Relaxed structures: Hf2InN

In Hf2InN, every In atom was replaced by Sc, Ga, Tl or Bi. Each began in the structure of Hf2InN, and the atoms and the lattice relaxed within its symmetry.

Hf2InN (P63/mmc), relaxed in r2SCAN+SOC (our DFT code):
{"group": "P6_3/mmc", "cell": {"a": 3.232, "c": 14.77}, "sites": [["Hf", "4f", "1/3", "2/3", 0.5846], ["In", "2c", "1/3", "2/3", 0.25], ["N", "2a", 0, 0, 0]]}

Hf2InN (P63/mmc), relaxed in MS1 (VASP):
{"group": "P6_3/mmc", "cell": {"a": 3.216, "c": 14.745}, "sites": [["Hf", "4f", "1/3", "2/3", 0.5843], ["In", "2c", "1/3", "2/3", 0.25], ["N", "2a", 0, 0, 0]]}

Hf2ScN (P63/mmc), relaxed in r2SCAN+SOC (our DFT code):
{"group": "P6_3/mmc", "cell": {"a": 3.225, "c": 15.656}, "sites": [["Hf", "4f", "1/3", "2/3", 0.5817], ["N", "2a", 0, 0, 0], ["Sc", "2c", "1/3", "2/3", 0.25]]}

Hf2ScN (P63/mmc), relaxed in MS1 (VASP):
{"group": "P6_3/mmc", "cell": {"a": 3.22, "c": 15.642}, "sites": [["Hf", "4f", "1/3", "2/3", 0.5811], ["N", "2a", 0, 0, 0], ["Sc", "2c", "1/3", "2/3", 0.25]]}

Hf2GaN (P63/mmc), relaxed in r2SCAN+SOC (our DFT code):
{"group": "P6_3/mmc", "cell": {"a": 3.202, "c": 13.829}, "sites": [["Ga", "2c", "1/3", "2/3", 0.25], ["Hf", "4f", "1/3", "2/3", 0.5913], ["N", "2a", 0, 0, 0]]}

Hf2GaN (P63/mmc), relaxed in MS1 (VASP):
{"group": "P6_3/mmc", "cell": {"a": 3.182, "c": 13.854}, "sites": [["Ga", "2c", "1/3", "2/3", 0.25], ["Hf", "4f", "1/3", "2/3", 0.5909], ["N", "2a", 0, 0, 0]]}

Hf2TlN (P63/mmc), relaxed in PBEsol (our DFT code):
{"group": "P6_3/mmc", "cell": {"a": 3.234, "c": 14.684}, "sites": [["Hf", "4f", "1/3", "2/3", 0.5835], ["N", "2a", 0, 0, 0], ["Tl", "2c", "1/3", "2/3", 0.25]]}

Hf2TlN (P63/mmc), relaxed in r2SCAN+SOC (our DFT code):
{"group": "P6_3/mmc", "cell": {"a": 3.261, "c": 14.642}, "sites": [["Hf", "4f", "1/3", "2/3", 0.5838], ["N", "2a", 0, 0, 0], ["Tl", "2c", "1/3", "2/3", 0.25]]}

Hf2TlN (P63/mmc), relaxed in MS1 (VASP):
{"group": "P6_3/mmc", "cell": {"a": 3.243, "c": 14.668}, "sites": [["Hf", "4f", "1/3", "2/3", 0.5836], ["N", "2a", 0, 0, 0], ["Tl", "2c", "1/3", "2/3", 0.25]]}

Hf2BiN (P63/mmc), relaxed in PBEsol (our DFT code):
{"group": "P6_3/mmc", "cell": {"a": 3.441, "c": 13.425}, "sites": [["Bi", "2c", "1/3", "2/3", 0.25], ["Hf", "4f", "1/3", "2/3", 0.5812], ["N", "2a", 0, 0, 0]]}

Hf2BiN (P63/mmc), relaxed in AM05 (VASP):
{"group": "P6_3/mmc", "cell": {"a": 3.427, "c": 13.464}, "sites": [["Bi", "2c", "1/3", "2/3", 0.25], ["Hf", "4f", "1/3", "2/3", 0.5806], ["N", "2a", 0, 0, 0]]}

Hf2BiN (P63/mmc), relaxed in r2SCAN+SOC (our DFT code):
{"group": "P6_3/mmc", "cell": {"a": 3.483, "c": 13.343}, "sites": [["Bi", "2c", "1/3", "2/3", 0.25], ["Hf", "4f", "1/3", "2/3", 0.5819], ["N", "2a", 0, 0, 0]]}

Hf2BiN (P63/mmc), relaxed in MS1 (VASP):
{"group": "P6_3/mmc", "cell": {"a": 3.453, "c": 13.392}, "sites": [["Bi", "2c", "1/3", "2/3", 0.25], ["Hf", "4f", "1/3", "2/3", 0.5811], ["N", "2a", 0, 0, 0]]}

Hf2BiN (P63/mmc), relaxed in HSE06 (our DFT code):
{"group": "P6_3/mmc", "cell": {"a": 3.472, "c": 13.385}, "sites": [["Bi", "2c", "1/3", "2/3", 0.25], ["Hf", "4f", "1/3", "2/3", 0.5818], ["N", "2a", 0, 0, 0]]}

Hf2BiN (P63/mmc), relaxed in optB88-vdW (CP2K):
{"group": "P6_3/mmc", "cell": {"a": 3.498, "c": 13.622}, "sites": [["Bi", "2c", "1/3", "2/3", 0.25], ["Hf", "4f", "1/3", "2/3", 0.5795], ["N", "2a", 0, 0, 0]]}

Hf2ScN (P63/mmc), held on the lattice of Hf2InN, relaxed in r2SCAN (our DFT code):
{"group": "P6_3/mmc", "cell": {"a": 3.235, "c": 14.775}, "sites": [["Hf", "4f", "1/3", "2/3", 0.5836], ["N", "2a", 0, 0, 0], ["Sc", "2c", "1/3", "2/3", 0.25]]}

Hf2ScN (P63/mmc), held on the lattice of Hf2InN, relaxed in PBEsol (our DFT code):
{"group": "P6_3/mmc", "cell": {"a": 3.213, "c": 14.686}, "sites": [["Hf", "4f", "1/3", "2/3", 0.5837], ["N", "2a", 0, 0, 0], ["Sc", "2c", "1/3", "2/3", 0.25]]}

Hf2ScN (P63/mmc), held on the lattice of Hf2InN, relaxed in r2SCAN+SOC (our DFT code):
{"group": "P6_3/mmc", "cell": {"a": 3.232, "c": 14.77}, "sites": [["Hf", "4f", "1/3", "2/3", 0.5836], ["N", "2a", 0, 0, 0], ["Sc", "2c", "1/3", "2/3", 0.25]]}

Hf2ScN (P63/mmc), held on the lattice of Hf2InN, relaxed in MS1 (VASP):
{"group": "P6_3/mmc", "cell": {"a": 3.216, "c": 14.745}, "sites": [["Hf", "4f", "1/3", "2/3", 0.5833], ["N", "2a", 0, 0, 0], ["Sc", "2c", "1/3", "2/3", 0.25]]}
